Relaxed structures from a DFT study of HI adsorbed on bare Cu(111)

They can include metastable forms and reference structures, such as a clean host or a free molecule. Learned potentials proposed many of the starting structures, and made any amorphous part.

A slab (Cu64HI), relaxed in r2SCAN+rVV10 with the first 32 atoms held:
66
Lattice="10.07 0 0 -5.035 8.7209 0 0 0 23" pbc="T T F"
Cu 0 1.454 5
Cu 2.518 1.454 5
Cu 5.035 1.454 5
Cu 7.553 1.454 5
Cu -1.259 3.634 5
Cu 1.259 3.634 5
Cu 3.776 3.634 5
Cu 6.294 3.634 5
Cu -2.518 5.814 5
Cu 0 5.814 5
Cu 2.518 5.814 5
Cu 5.035 5.814 5
Cu -3.776 7.994 5
Cu -1.259 7.994 5
Cu 1.259 7.994 5
Cu 3.776 7.994 5
Cu 1.259 0.727 7.056
Cu 3.776 0.727 7.056
Cu 6.294 0.727 7.056
Cu 8.811 0.727 7.056
Cu 0 2.907 7.056
Cu 2.518 2.907 7.056
Cu 5.035 2.907 7.056
Cu 7.553 2.907 7.056
Cu -1.259 5.087 7.056
Cu 1.259 5.087 7.056
Cu 3.776 5.087 7.056
Cu 6.294 5.087 7.056
Cu -2.518 7.267 7.056
Cu 0 7.267 7.056
Cu 2.518 7.267 7.056
Cu 5.035 7.267 7.056
Cu 2.482 0.023 9.091
Cu 4.997 0.023 9.092
Cu 7.522 0.017 9.112
Cu 10.023 0.017 9.111
Cu 1.225 2.204 9.092
Cu 3.738 2.201 9.095
Cu 6.255 2.201 9.094
Cu 8.774 2.201 9.096
Cu -0.037 4.381 9.099
Cu 2.481 4.378 9.092
Cu 4.997 4.38 9.093
Cu 7.515 4.381 9.097
Cu -1.296 6.562 9.097
Cu 1.221 6.562 9.094
Cu 3.738 6.57 9.111
Cu 6.256 6.562 9.096
Cu -0.037 1.496 11.113
Cu 2.472 1.481 11.131
Cu 4.986 1.481 11.124
Cu 7.5 1.497 11.117
Cu -1.306 3.664 11.13
Cu 1.212 3.661 11.134
Cu 3.729 3.659 11.127
Cu 6.246 3.66 11.131
Cu -2.561 5.839 11.128
Cu -0.051 5.839 11.132
Cu 2.459 5.828 11.112
Cu 4.998 5.825 11.116
Cu -3.805 8.023 11.115
Cu -1.306 8.022 11.131
Cu 1.194 8.016 11.114
Cu 3.728 8.018 11.19
I 3.915 8.108 13.908
H 2.674 7.182 14.419

A slab (Cu64HI), relaxed in r2SCAN+rVV10 with the first 32 atoms held:
66
Lattice="10.07 0 0 -5.035 8.7209 0 0 0 23" pbc="T T F"
Cu 0 1.454 5
Cu 2.518 1.454 5
Cu 5.035 1.454 5
Cu 7.553 1.454 5
Cu -1.259 3.634 5
Cu 1.259 3.634 5
Cu 3.776 3.634 5
Cu 6.294 3.634 5
Cu -2.518 5.814 5
Cu 0 5.814 5
Cu 2.518 5.814 5
Cu 5.035 5.814 5
Cu -3.776 7.994 5
Cu -1.259 7.994 5
Cu 1.259 7.994 5
Cu 3.776 7.994 5
Cu 1.259 0.727 7.056
Cu 3.776 0.727 7.056
Cu 6.294 0.727 7.056
Cu 8.811 0.727 7.056
Cu 0 2.907 7.056
Cu 2.518 2.907 7.056
Cu 5.035 2.907 7.056
Cu 7.553 2.907 7.056
Cu -1.259 5.087 7.056
Cu 1.259 5.087 7.056
Cu 3.776 5.087 7.056
Cu 6.294 5.087 7.056
Cu -2.518 7.267 7.056
Cu 0 7.267 7.056
Cu 2.518 7.267 7.056
Cu 5.035 7.267 7.056
Cu 2.479 0.021 9.093
Cu 4.998 0.021 9.093
Cu 7.519 0.023 9.091
Cu 10.033 0.022 9.095
Cu 1.222 2.199 9.092
Cu 3.74 2.201 9.098
Cu 6.257 2.201 9.1
Cu 8.775 2.198 9.092
Cu -0.038 4.391 9.112
Cu 2.48 4.382 9.097
Cu 4.999 4.382 9.097
Cu 7.516 4.382 9.095
Cu -1.288 6.558 9.111
Cu 1.214 6.558 9.111
Cu 3.74 6.563 9.094
Cu 6.256 6.564 9.093
Cu -0.046 1.478 11.128
Cu 2.47 1.48 11.132
Cu 4.989 1.483 11.133
Cu 7.507 1.481 11.134
Cu -1.315 3.647 11.112
Cu 1.221 3.645 11.115
Cu 3.734 3.658 11.128
Cu 6.244 3.658 11.132
Cu -2.582 5.835 11.116
Cu 2.489 5.841 11.117
Cu 4.989 5.841 11.131
Cu -3.824 8.022 11.123
Cu -1.308 8.039 11.116
Cu 1.219 8.039 11.11
Cu 3.731 8.022 11.127
Cu -0.046 5.835 11.191
I 0.027 6.011 13.914
H -0.591 4.597 14.442

A slab (Cu64HI), relaxed in r2SCAN+rVV10 with the first 32 atoms held:
66
Lattice="10.07 0 0 -5.035 8.7209 0 0 0 23" pbc="T T F"
Cu 0 1.454 5
Cu 2.518 1.454 5
Cu 5.035 1.454 5
Cu 7.553 1.454 5
Cu -1.259 3.634 5
Cu 1.259 3.634 5
Cu 3.776 3.634 5
Cu 6.294 3.634 5
Cu -2.518 5.814 5
Cu 0 5.814 5
Cu 2.518 5.814 5
Cu 5.035 5.814 5
Cu -3.776 7.994 5
Cu -1.259 7.994 5
Cu 1.259 7.994 5
Cu 3.776 7.994 5
Cu 1.259 0.727 7.056
Cu 3.776 0.727 7.056
Cu 6.294 0.727 7.056
Cu 8.811 0.727 7.056
Cu 0 2.907 7.056
Cu 2.518 2.907 7.056
Cu 5.035 2.907 7.056
Cu 7.553 2.907 7.056
Cu -1.259 5.087 7.056
Cu 1.259 5.087 7.056
Cu 3.776 5.087 7.056
Cu 6.294 5.087 7.056
Cu -2.518 7.267 7.056
Cu 0 7.267 7.056
Cu 2.518 7.267 7.056
Cu 5.035 7.267 7.056
Cu 2.488 0.017 9.111
Cu 4.99 0.018 9.111
Cu 7.516 0.023 9.093
Cu 10.033 0.023 9.094
Cu 1.219 2.202 9.092
Cu 3.739 2.202 9.094
Cu 6.26 2.203 9.092
Cu 8.774 2.203 9.095
Cu -0.038 4.379 9.092
Cu 2.481 4.381 9.097
Cu 4.998 4.382 9.1
Cu 7.515 4.378 9.092
Cu -1.297 6.572 9.111
Cu 1.221 6.562 9.096
Cu 3.74 6.562 9.097
Cu 6.257 6.563 9.096
Cu -0.048 1.482 11.124
Cu 2.466 1.499 11.114
Cu 4.994 1.497 11.112
Cu 7.507 1.482 11.127
Cu -1.306 3.659 11.13
Cu 1.211 3.661 11.131
Cu 3.729 3.664 11.133
Cu 6.247 3.66 11.134
Cu -2.574 5.825 11.112
Cu -0.04 5.824 11.115
Cu 2.474 5.839 11.128
Cu 4.985 5.839 11.131
Cu -3.84 8.018 11.117
Cu 1.23 8.021 11.116
Cu 3.729 8.022 11.131
Cu -1.304 8.024 11.191
I -1.354 7.84 13.912
H 4.041 0.625 14.424

A slab (Cu64HI), relaxed in r2SCAN+rVV10 with the first 32 atoms held:
66
Lattice="10.07 0 0 -5.035 8.7209 0 0 0 23" pbc="T T F"
Cu 0 1.454 5
Cu 2.518 1.454 5
Cu 5.035 1.454 5
Cu 7.553 1.454 5
Cu -1.259 3.634 5
Cu 1.259 3.634 5
Cu 3.776 3.634 5
Cu 6.294 3.634 5
Cu -2.518 5.814 5
Cu 0 5.814 5
Cu 2.518 5.814 5
Cu 5.035 5.814 5
Cu -3.776 7.994 5
Cu -1.259 7.994 5
Cu 1.259 7.994 5
Cu 3.776 7.994 5
Cu 1.259 0.727 7.056
Cu 3.776 0.727 7.056
Cu 6.294 0.727 7.056
Cu 8.811 0.727 7.056
Cu 0 2.907 7.056
Cu 2.518 2.907 7.056
Cu 5.035 2.907 7.056
Cu 7.553 2.907 7.056
Cu -1.259 5.087 7.056
Cu 1.259 5.087 7.056
Cu 3.776 5.087 7.056
Cu 6.294 5.087 7.056
Cu -2.518 7.267 7.056
Cu 0 7.267 7.056
Cu 2.518 7.267 7.056
Cu 5.035 7.267 7.056
Cu 2.489 0.011 9.107
Cu 4.996 0.005 9.13
Cu 7.512 0.017 9.098
Cu 10.051 0.013 9.107
Cu 1.226 2.197 9.092
Cu 3.746 2.196 9.096
Cu 6.265 2.196 9.088
Cu 8.776 2.198 9.081
Cu -0.031 4.389 9.107
Cu 2.482 4.388 9.109
Cu 5.008 4.379 9.1
Cu 7.519 4.393 9.115
Cu -1.284 6.559 9.123
Cu 1.225 6.561 9.069
Cu 3.738 6.562 9.107
Cu 6.272 6.564 9.105
Cu -0.055 1.493 11.121
Cu 2.479 1.507 11.113
Cu 5.004 1.49 11.12
Cu 7.51 1.481 11.122
Cu -1.293 3.643 11.118
Cu 1.218 3.637 11.129
Cu 6.247 3.641 11.125
Cu 3.736 3.659 11.131
Cu 4.974 5.823 11.11
Cu 3.735 8.034 11.116
Cu -2.555 5.792 11.164
Cu -0.006 5.826 11.162
Cu 2.474 5.839 11.173
Cu -3.855 8.042 11.157
Cu 1.237 8.015 11.169
Cu -1.287 8.052 11.169
H 1.234 6.571 12.116
I -2.595 7.272 13.354

A slab (Cu64HI), relaxed in rev-vdW-DF2 with the first 32 atoms held:
66
Lattice="10.204 0 0 -5.102 8.8369 0 0 0 23.3059" pbc="T T F"
Cu 0 1.473 5.066
Cu 2.551 1.473 5.066
Cu 5.102 1.473 5.066
Cu 7.653 1.473 5.066
Cu -1.276 3.682 5.066
Cu 1.276 3.682 5.066
Cu 3.826 3.682 5.066
Cu 6.378 3.682 5.066
Cu -2.551 5.891 5.066
Cu 0 5.891 5.066
Cu 2.551 5.891 5.066
Cu 5.102 5.891 5.066
Cu -3.826 8.1 5.066
Cu -1.276 8.1 5.066
Cu 1.276 8.1 5.066
Cu 3.826 8.1 5.066
Cu 1.276 0.737 7.15
Cu 3.826 0.737 7.15
Cu 6.378 0.737 7.15
Cu 8.928 0.737 7.15
Cu 0 2.946 7.15
Cu 2.551 2.946 7.15
Cu 5.102 2.946 7.15
Cu 7.653 2.946 7.15
Cu -1.276 5.155 7.15
Cu 1.276 5.155 7.15
Cu 3.826 5.155 7.15
Cu 6.378 5.155 7.15
Cu -2.551 7.364 7.15
Cu 0 7.364 7.15
Cu 2.552 7.364 7.15
Cu 5.102 7.364 7.15
Cu 2.524 0.016 9.229
Cu 5.06 0.016 9.229
Cu 7.62 0.021 9.211
Cu 10.169 0.021 9.212
Cu 1.24 2.229 9.211
Cu 3.793 2.229 9.213
Cu 6.346 2.23 9.211
Cu 8.894 2.23 9.215
Cu -0.035 4.436 9.211
Cu 2.517 4.438 9.216
Cu 5.068 4.438 9.218
Cu 7.619 4.434 9.21
Cu 1.241 6.647 9.214
Cu 3.793 6.648 9.216
Cu 6.344 6.648 9.213
Cu -1.31 6.656 9.227
Cu -0.042 1.498 11.273
Cu 2.506 1.513 11.263
Cu 5.066 1.51 11.262
Cu 7.613 1.498 11.276
Cu -1.317 3.704 11.279
Cu 1.233 3.706 11.279
Cu 3.785 3.709 11.28
Cu 6.336 3.705 11.281
Cu -2.602 5.9 11.258
Cu -0.035 5.9 11.263
Cu 2.513 5.913 11.276
Cu 5.058 5.914 11.279
Cu -3.883 8.121 11.264
Cu -1.314 8.128 11.332
Cu 1.251 8.125 11.263
Cu 3.785 8.125 11.279
I -1.413 7.775 14.099
H 4.142 0.362 14.79

A slab (Cu64HI), relaxed in vdW-DF2 with the first 32 atoms held:
66
Lattice="10.6168 0 0 -5.3084 9.1944 0 0 0 24.2489" pbc="T T F"
Cu 0 1.533 5.271
Cu 2.655 1.533 5.271
Cu 5.308 1.533 5.271
Cu 7.963 1.533 5.271
Cu -1.327 3.831 5.271
Cu 1.327 3.831 5.271
Cu 3.981 3.831 5.271
Cu 6.636 3.831 5.271
Cu -2.655 6.13 5.271
Cu 0 6.13 5.271
Cu 2.655 6.13 5.271
Cu 5.308 6.13 5.271
Cu -3.981 8.428 5.271
Cu -1.327 8.428 5.271
Cu 1.327 8.428 5.271
Cu 3.981 8.428 5.271
Cu 1.327 0.766 7.439
Cu 3.981 0.766 7.439
Cu 6.636 0.766 7.439
Cu 9.289 0.766 7.439
Cu 0 3.065 7.439
Cu 2.655 3.065 7.439
Cu 5.308 3.065 7.439
Cu 7.963 3.065 7.439
Cu -1.327 5.363 7.439
Cu 1.327 5.363 7.439
Cu 3.981 5.363 7.439
Cu 6.636 5.363 7.439
Cu -2.655 7.662 7.439
Cu 0 7.662 7.439
Cu 2.655 7.662 7.439
Cu 5.308 7.662 7.439
Cu 2.634 0.012 9.594
Cu 5.282 0.011 9.593
Cu 7.941 0.014 9.585
Cu 10.593 0.015 9.585
Cu 1.302 2.312 9.585
Cu 3.958 2.313 9.584
Cu 6.615 2.313 9.584
Cu 9.266 2.312 9.588
Cu -0.024 4.609 9.585
Cu 2.631 4.611 9.588
Cu 5.285 4.611 9.589
Cu 7.939 4.608 9.585
Cu -1.351 6.913 9.593
Cu 1.304 6.909 9.586
Cu 3.958 6.909 9.588
Cu 6.612 6.909 9.585
Cu -0.024 1.546 11.741
Cu 7.94 1.546 11.743
Cu 2.629 1.554 11.731
Cu 5.288 1.553 11.73
Cu -1.35 3.844 11.743
Cu 1.303 3.844 11.744
Cu 3.958 3.845 11.744
Cu 6.612 3.844 11.744
Cu -2.682 6.137 11.732
Cu -0.02 6.136 11.733
Cu 2.632 6.142 11.743
Cu 5.284 6.143 11.744
Cu -4.012 8.44 11.733
Cu 1.312 8.442 11.732
Cu 3.958 8.442 11.744
Cu -1.35 8.441 11.762
I -1.369 8.405 15.244
H 4.595 0.699 15.424

A slab (Cu64HI), relaxed in RPBE with the first 32 atoms held:
66
Lattice="10.3882 0 0 -5.1941 8.9965 0 0 0 23.7268" pbc="T T F"
Cu 0 1.5 5.158
Cu 2.598 1.5 5.158
Cu 5.194 1.5 5.158
Cu 7.792 1.5 5.158
Cu -1.299 3.749 5.158
Cu 1.299 3.749 5.158
Cu 3.895 3.749 5.158
Cu 6.493 3.749 5.158
Cu -2.598 5.998 5.158
Cu 0 5.998 5.158
Cu 2.598 5.998 5.158
Cu 5.194 5.998 5.158
Cu -3.895 8.247 5.158
Cu -1.299 8.247 5.158
Cu 1.299 8.247 5.158
Cu 3.895 8.247 5.158
Cu 1.299 0.75 7.279
Cu 3.895 0.75 7.279
Cu 6.493 0.75 7.279
Cu 9.089 0.75 7.279
Cu 0 2.999 7.279
Cu 2.598 2.999 7.279
Cu 5.194 2.999 7.279
Cu 7.792 2.999 7.279
Cu -1.299 5.248 7.279
Cu 1.299 5.248 7.279
Cu 3.895 5.248 7.279
Cu 6.493 5.248 7.279
Cu -2.598 7.497 7.279
Cu 0 7.497 7.279
Cu 2.598 7.497 7.279
Cu 5.194 7.497 7.279
Cu 2.562 0.02 9.38
Cu 5.16 0.02 9.379
Cu 7.757 0.02 9.38
Cu 10.354 0.02 9.38
Cu 1.264 2.269 9.38
Cu 3.861 2.269 9.379
Cu 6.458 2.269 9.38
Cu 9.055 2.269 9.38
Cu -0.034 4.518 9.38
Cu 2.563 4.518 9.38
Cu 5.16 4.518 9.38
Cu 7.756 4.518 9.38
Cu -1.333 6.768 9.38
Cu 1.264 6.767 9.38
Cu 3.861 6.767 9.38
Cu 6.458 6.767 9.38
Cu -0.041 1.523 11.472
Cu 2.556 1.524 11.472
Cu 5.152 1.524 11.472
Cu 7.749 1.523 11.472
Cu -1.34 3.773 11.472
Cu 1.257 3.772 11.472
Cu 3.854 3.771 11.472
Cu 6.451 3.772 11.472
Cu -2.639 6.022 11.472
Cu -0.042 6.022 11.472
Cu 2.556 6.021 11.472
Cu 5.152 6.021 11.472
Cu -3.937 8.271 11.472
Cu -1.34 8.271 11.472
Cu 1.256 8.271 11.472
Cu 3.854 8.271 11.472
H 3.917 2.075 14.727
I 3.859 1.981 16.353

A slab (Cu64HI), relaxed in rev-vdW-DF2 with the first 32 atoms held:
66
Lattice="10.204 0 0 -5.102 8.8369 0 0 0 23.3059" pbc="T T F"
Cu 0 1.473 5.066
Cu 2.551 1.473 5.066
Cu 5.102 1.473 5.066
Cu 7.653 1.473 5.066
Cu -1.276 3.682 5.066
Cu 1.276 3.682 5.066
Cu 3.826 3.682 5.066
Cu 6.378 3.682 5.066
Cu -2.551 5.891 5.066
Cu 0 5.891 5.066
Cu 2.551 5.891 5.066
Cu 5.102 5.891 5.066
Cu -3.826 8.1 5.066
Cu -1.276 8.1 5.066
Cu 1.276 8.1 5.066
Cu 3.826 8.1 5.066
Cu 1.276 0.737 7.15
Cu 3.826 0.737 7.15
Cu 6.378 0.737 7.15
Cu 8.928 0.737 7.15
Cu 0 2.946 7.15
Cu 2.551 2.946 7.15
Cu 5.102 2.946 7.15
Cu 7.653 2.946 7.15
Cu -1.276 5.155 7.15
Cu 1.276 5.155 7.15
Cu 3.826 5.155 7.15
Cu 6.378 5.155 7.15
Cu -2.551 7.364 7.15
Cu 0 7.364 7.15
Cu 2.552 7.364 7.15
Cu 5.102 7.364 7.15
Cu 2.531 0.008 9.221
Cu 5.063 0.007 9.218
Cu 7.623 0.018 9.21
Cu 10.178 0.015 9.206
Cu 1.246 2.237 9.226
Cu 3.797 2.237 9.228
Cu 6.35 2.225 9.209
Cu 8.898 2.226 9.212
Cu -0.021 4.44 9.24
Cu 2.523 4.434 9.236
Cu 5.062 4.43 9.228
Cu 7.626 4.448 9.219
Cu -1.302 6.643 9.185
Cu 1.246 6.635 9.24
Cu 3.788 6.639 9.226
Cu 6.36 6.64 9.221
Cu -0.049 1.483 11.268
Cu 2.515 1.465 11.256
Cu 5.076 1.484 11.267
Cu 7.613 1.496 11.282
Cu -1.329 3.678 11.267
Cu 1.206 3.679 11.309
Cu 3.824 3.683 11.311
Cu 6.355 3.698 11.267
Cu -2.587 5.911 11.324
Cu -0.064 5.928 11.306
Cu 5.091 5.925 11.256
Cu 2.519 5.953 11.308
Cu -3.883 8.133 11.276
Cu -1.311 8.121 11.325
Cu 1.252 8.149 11.267
Cu 3.793 8.137 11.268
H -1.324 6.655 12.261
I 2.504 4.445 13.516

A slab (Cu64HI), relaxed in vdW-DF2 with the first 32 atoms held:
66
Lattice="10.6168 0 0 -5.3084 9.1944 0 0 0 24.2489" pbc="T T F"
Cu 0 1.533 5.271
Cu 2.655 1.533 5.271
Cu 5.308 1.533 5.271
Cu 7.963 1.533 5.271
Cu -1.327 3.831 5.271
Cu 1.327 3.831 5.271
Cu 3.981 3.831 5.271
Cu 6.636 3.831 5.271
Cu -2.655 6.13 5.271
Cu 0 6.13 5.271
Cu 2.655 6.13 5.271
Cu 5.308 6.13 5.271
Cu -3.981 8.428 5.271
Cu -1.327 8.428 5.271
Cu 1.327 8.428 5.271
Cu 3.981 8.428 5.271
Cu 1.327 0.766 7.439
Cu 3.981 0.766 7.439
Cu 6.636 0.766 7.439
Cu 9.289 0.766 7.439
Cu 0 3.065 7.439
Cu 2.655 3.065 7.439
Cu 5.308 3.065 7.439
Cu 7.963 3.065 7.439
Cu -1.327 5.363 7.439
Cu 1.327 5.363 7.439
Cu 3.981 5.363 7.439
Cu 6.636 5.363 7.439
Cu -2.655 7.662 7.439
Cu 0 7.662 7.439
Cu 2.655 7.662 7.439
Cu 5.308 7.662 7.439
Cu -1.343 6.905 9.536
Cu 7.943 0.015 9.572
Cu 10.601 0.01 9.568
Cu 1.309 2.326 9.601
Cu 3.961 2.326 9.601
Cu 6.619 2.308 9.574
Cu 9.267 2.308 9.573
Cu -2.67 4.626 9.592
Cu -0.008 4.614 9.62
Cu 2.638 4.607 9.62
Cu 5.274 4.601 9.601
Cu -3.98 6.901 9.589
Cu 1.308 6.894 9.62
Cu 3.949 6.898 9.601
Cu -2.659 9.19 9.589
Cu -0.033 9.192 9.591
Cu -0.037 1.531 11.725
Cu 2.637 1.497 11.7
Cu 5.302 1.53 11.725
Cu 7.936 1.548 11.744
Cu -1.368 3.804 11.722
Cu 6.634 3.837 11.725
Cu 5.33 6.161 11.7
Cu -4.035 8.459 11.729
Cu 1.331 8.478 11.722
Cu 3.964 8.46 11.725
Cu 1.257 3.809 11.776
Cu 4.012 3.813 11.774
Cu -2.685 6.135 11.805
Cu -0.057 6.163 11.756
Cu 2.639 6.202 11.775
Cu -1.347 8.451 11.806
H -1.36 6.915 12.682
I 2.628 4.612 14.103

A slab (Cu64HI), relaxed in RPBE with the first 32 atoms held:
66
Lattice="10.3882 0 0 -5.1941 8.9965 0 0 0 23.7268" pbc="T T F"
Cu 0 1.5 5.158
Cu 2.598 1.5 5.158
Cu 5.194 1.5 5.158
Cu 7.792 1.5 5.158
Cu -1.299 3.749 5.158
Cu 1.299 3.749 5.158
Cu 3.895 3.749 5.158
Cu 6.493 3.749 5.158
Cu -2.598 5.998 5.158
Cu 0 5.998 5.158
Cu 2.598 5.998 5.158
Cu 5.194 5.998 5.158
Cu -3.895 8.247 5.158
Cu -1.299 8.247 5.158
Cu 1.299 8.247 5.158
Cu 3.895 8.247 5.158
Cu 1.299 0.75 7.279
Cu 3.895 0.75 7.279
Cu 6.493 0.75 7.279
Cu 9.089 0.75 7.279
Cu 0 2.999 7.279
Cu 2.598 2.999 7.279
Cu 5.194 2.999 7.279
Cu 7.792 2.999 7.279
Cu -1.299 5.248 7.279
Cu 1.299 5.248 7.279
Cu 3.895 5.248 7.279
Cu 6.493 5.248 7.279
Cu -2.598 7.497 7.279
Cu 0 7.497 7.279
Cu 2.598 7.497 7.279
Cu 5.194 7.497 7.279
Cu -1.327 6.764 9.342
Cu 2.576 0.009 9.385
Cu 5.152 0.008 9.382
Cu 7.759 0.019 9.373
Cu 10.36 0.017 9.369
Cu 1.267 2.281 9.395
Cu 3.863 2.281 9.396
Cu 6.463 2.266 9.371
Cu 9.056 2.267 9.374
Cu -0.021 4.521 9.41
Cu 2.567 4.515 9.404
Cu 5.149 4.51 9.396
Cu 7.763 4.53 9.383
Cu 1.268 6.754 9.41
Cu 3.852 6.758 9.395
Cu 6.473 6.761 9.385
Cu -0.053 1.512 11.463
Cu 2.558 1.489 11.451
Cu 5.166 1.511 11.46
Cu 7.748 1.524 11.476
Cu -1.355 3.744 11.461
Cu 1.229 3.75 11.521
Cu 3.888 3.753 11.522
Cu 6.467 3.767 11.46
Cu -2.633 6.023 11.522
Cu -0.076 6.042 11.505
Cu 5.184 6.036 11.451
Cu 2.561 6.057 11.52
Cu -3.958 8.282 11.47
Cu -1.338 8.265 11.523
Cu 1.274 8.299 11.461
Cu 3.858 8.286 11.463
H -1.355 6.78 12.449
I 2.551 4.525 13.774
